Relaxed surfaces of SnTe (Fm-3m)

Miller indices refer to the conventional cell with roughly a = 6.3 Å. A slab's termination, or an adsorbate's site, needn't be the most stable one. Unless it was free, the lattice is the bulk crystal's, which may come from another functional.

A (531) slab (30 Sn and 30 Te atoms), relaxed in r2SCAN+rVV10:
60
Lattice="7.7504 0 0 2.5835 15.284 0 0 0 30.3249" pbc="T T F"
Sn 7.69 0.031 7.458
Te 5.316 1.7 7.666
Te 6.53 9.379 7.725
Sn 4.14 10.983 8.33
Sn 2.506 3.494 8.462
Te 7.786 5.24 8.714
Te 9.084 12.967 8.768
Sn 5.348 7.157 9.259
Sn 6.663 14.748 9.282
Te 2.635 8.799 9.706
Te 1.309 1.166 9.865
Sn 6.455 2.947 10.168
Sn 7.739 10.394 10.211
Te 3.829 4.539 10.862
Te 5.156 12.183 10.865
Sn 1.223 6.243 11.262
Sn 2.538 13.844 11.414
Te 5.136 0.411 11.905
Te 6.454 8.06 11.878
Sn 3.83 9.793 12.325
Sn 2.649 2.223 12.623
Te 7.763 3.956 13.025
Te 9.044 11.566 13.041
Sn 6.501 13.37 13.568
Sn 5.193 5.675 13.683
Te 2.582 7.429 14.099
Te 3.875 15.068 14.125
Sn 6.502 1.554 14.695
Sn 7.762 9.157 14.733
Te 5.148 10.897 15.126
Te 3.894 3.295 15.199
Sn 1.28 5.035 15.591
Sn 2.54 12.638 15.63
Te 6.46 6.763 16.226
Te 7.751 14.408 16.2
Sn 3.849 8.517 16.641
Sn 2.541 0.822 16.757
Te 7.748 2.626 17.284
Te 9.029 10.236 17.3
Sn 6.393 11.969 17.702
Sn 5.213 4.399 18
Te 2.588 6.132 18.447
Te 3.906 13.782 18.42
Sn 6.504 0.348 18.911
Sn 7.819 7.949 19.063
Te 3.886 2.009 19.46
Te 5.213 9.653 19.463
Sn 1.303 3.798 20.114
Sn 2.587 11.245 20.156
Te 7.733 13.026 20.46
Te 6.407 5.393 20.619
Sn 4.963 14.729 21.043
Sn 3.694 7.036 21.066
Te 7.709 1.225 21.557
Te 9.007 8.953 21.611
Sn 6.536 10.699 21.863
Sn 4.902 3.209 21.995
Te 2.512 4.814 22.6
Te 3.726 12.492 22.658
Sn 9.102 14.161 22.867
